Relaxed surfaces of Ac2HfMgTe6 (P21/c)

Miller indices refer to the conventional cell with roughly a = 8.6 Å, b = 15.8 Å, c = 9.2 Å, beta = 90.1°. A slab's termination, or an adsorbate's site, needn't be the most stable one. Unless it was free, the lattice is the bulk crystal's, which may come from another functional.

A (101) slab (16 Ac, 8 Hf, 8 Mg and 48 Te atoms), relaxed in r2SCAN+rVV10 with the first 32 atoms held:
80
Lattice="12.821 0 0 0 15.4163 0 0 0 28.2092" pbc="T T F"
Te 12.264 13.62 11.829
Te 5.759 9.473 11.955
Te 9.5 7.84 12.269
Hf 3.065 8.448 12.287
Te 2.972 15.316 12.315
Mg 9.473 14.533 12.389
Mg 6.65 6.825 12.627
Te 6.623 0.131 12.747
Hf 0.238 0.74 12.729
Te 0.33 7.608 12.7
Te 10.365 1.765 13.061
Te 3.86 5.912 13.187
Te 1.244 3.249 13.661
Te 7.675 4.416 13.682
Ac 4.645 2.631 13.847
Ac 11.123 5.072 13.922
Ac 8.304 10.344 14.287
Ac 1.961 12.786 14.362
Te 11.751 11.001 14.528
Te 5.362 12.167 14.548
Te 2.745 9.505 15.022
Te 9.062 13.651 15.148
Te 6.275 7.809 15.509
Hf 6.368 14.676 15.48
Te 12.803 15.285 15.463
Mg 12.776 8.592 15.583
Mg 9.953 0.883 15.82
Te 3.633 0.1 15.894
Hf 3.541 6.968 15.922
Te 9.926 7.577 15.94
Te 0.847 5.943 16.254
Te 7.163 1.797 16.38
Te 11.676 12.011 8.132
Te 5.228 11.154 8.175
Te 2.175 13.959 8.187
Ac 1.971 10.583 8.315
Ac 8.309 12.726 8.3
Te 8.811 9.377 8.463
Te 9.858 0.2 8.93
Te 12.399 7.795 8.893
Te 6.163 15.225 9.033
Hf 12.423 14.552 9.238
Mg 6.153 8.639 9.298
Te 7.149 5.835 9.545
Te 3.292 7.655 9.539
Mg 3.433 0.69 9.621
Hf 9.703 7.029 9.659
Te 0.536 1.711 9.966
Te 4.371 3.216 10.509
Te 10.827 4.533 10.462
Ac 7.868 2.623 10.661
Ac 1.406 5.083 10.677
Ac 11.474 10.266 11.088
Ac 5.082 12.877 11.138
Te 8.507 12.105 11.422
Te 2.09 11.06 11.456
Te 10.919 3.311 16.787
Te 4.515 4.356 16.753
Ac 1.524 2.54 17.071
Ac 7.952 5.15 17.121
Ac 5.199 10.333 17.533
Ac 11.559 12.793 17.548
Te 8.6 10.884 17.747
Te 2.235 12.2 17.7
Te 6.069 13.706 18.243
Hf 9.724 8.387 18.55
Mg 3.173 14.726 18.588
Te 3.314 7.761 18.67
Te 12.278 9.581 18.664
Mg 0.452 6.777 18.911
Hf 7.004 0.865 18.971
Te 0.443 0.191 19.176
Te 7.027 7.622 19.316
Te 9.568 15.217 19.279
Te 10.616 6.039 19.746
Ac 11.117 2.69 19.909
Ac 4.634 4.833 19.894
Te 4.43 1.457 20.022
Te 1.377 4.262 20.034
Te 7.751 3.405 20.077
